Relaxed structures: Cs2K2OI2

In Cs2K2OI2, a fraction x of the K atoms was replaced by Na. Every composition used one cell of 7 atoms with 2 of these sites, and the atoms and the lattice relaxed.

Cs2K2OI2 (I4/mmm), relaxed in PBEsol (our DFT code):
{"group": "I4/mmm", "cell": {"a": 5.425, "c": 18.517}, "sites": [["Cs", "4e", 0, 0, 0.1475], ["I", "4e", 0, 0, 0.3681], ["K", "4c", 0, 0.5, 0], ["O", "2a", 0, 0, 0]]}

Cs2K2OI2 (I4/mmm), relaxed in r2SCAN+D3(BJ) (our DFT code):
{"group": "I4/mmm", "cell": {"a": 5.449, "c": 18.508}, "sites": [["Cs", "4e", 0, 0, 0.1492], ["I", "4e", 0, 0, 0.3678], ["K", "4c", 0, 0.5, 0], ["O", "2a", 0, 0, 0]]}

Cs2K2OI2 (I4/mmm), relaxed in LDA (CP2K):
{"group": "I4/mmm", "cell": {"a": 5.303, "c": 18.18}, "sites": [["Cs", "4e", 0, 0, 0.1509], ["I", "4e", 0, 0, 0.3686], ["K", "4c", 0, 0.5, 0], ["O", "2a", 0, 0, 0]]}

Cs2KNaOI2 (Immm), relaxed in PBEsol (our DFT code):
{"group": "Immm", "cell": {"a": 4.83, "b": 5.668, "c": 18.718}, "sites": [["Cs", "4i", 0, 0, 0.1485], ["I", "4i", 0, 0, 0.3658], ["K", "2d", 0, 0.5, 0], ["Na", "2b", 0, 0.5, 0.5], ["O", "2a", 0, 0, 0]]}

Cs2KNaOI2 (Immm), relaxed in r2SCAN+D3(BJ) (our DFT code):
{"group": "Immm", "cell": {"a": 4.814, "b": 5.738, "c": 18.728}, "sites": [["Cs", "4i", 0, 0, 0.1502], ["I", "4i", 0, 0, 0.3652], ["K", "2d", 0, 0.5, 0], ["Na", "2b", 0, 0.5, 0.5], ["O", "2a", 0, 0, 0]]}

Cs2KNaOI2 (Immm), relaxed in LDA (CP2K):
{"group": "Immm", "cell": {"a": 4.758, "b": 5.543, "c": 18.313}, "sites": [["Cs", "4i", 0, 0, 0.1516], ["I", "4i", 0, 0, 0.3661], ["K", "2d", 0, 0.5, 0], ["Na", "2b", 0, 0.5, 0.5], ["O", "2a", 0, 0, 0]]}

Cs2Na2OI2 (I4/mmm), unstable to distortion according to a learned potential, relaxed in PBEsol (our DFT code):
{"group": "I4/mmm", "cell": {"a": 5.114, "c": 18.221}, "sites": [["Cs", "4e", 0, 0, 0.1503], ["I", "4e", 0, 0, 0.3789], ["Na", "4c", 0, 0.5, 0], ["O", "2a", 0, 0, 0]]}

Cs2Na2OI2 (I4/mmm), unstable to distortion according to a learned potential, relaxed in r2SCAN+D3(BJ) (our DFT code):
{"group": "I4/mmm", "cell": {"a": 5.128, "c": 18.116}, "sites": [["Cs", "4e", 0, 0, 0.1533], ["I", "4e", 0, 0, 0.3795], ["Na", "4c", 0, 0.5, 0], ["O", "2a", 0, 0, 0]]}
